Relaxed crystal structures

Hf3SnO8 (P1), relaxed in HSEsol:
{"group": "P1", "cell": {"a": 5.1, "b": 5.064, "c": 5.34, "alpha": 90.42, "beta": 97.41, "gamma": 91.64}, "sites": [["Sn", "1a", 0.2238, 0.0419, 0.2918], ["Hf", "1a", 0.7566, 0.9868, 0.6973], ["Hf", "1a", 0.7522, 0.5528, 0.1902], ["Hf", "1a", 0.2098, 0.4853, 0.7697], ["O", "1a", 0.0244, 0.758, 0.5137], ["O", "1a", 0.9366, 0.2606, 0.4299], ["O", "1a", 0.9006, 0.306, 0.9169], ["O", "1a", 0.0256, 0.8054, 0.016], ["O", "1a", 0.4213, 0.2106, 0.6196], ["O", "1a", 0.5429, 0.8194, 0.3618], ["O", "1a", 0.5372, 0.7205, 0.8633], ["O", "1a", 0.4007, 0.3294, 0.114]]}
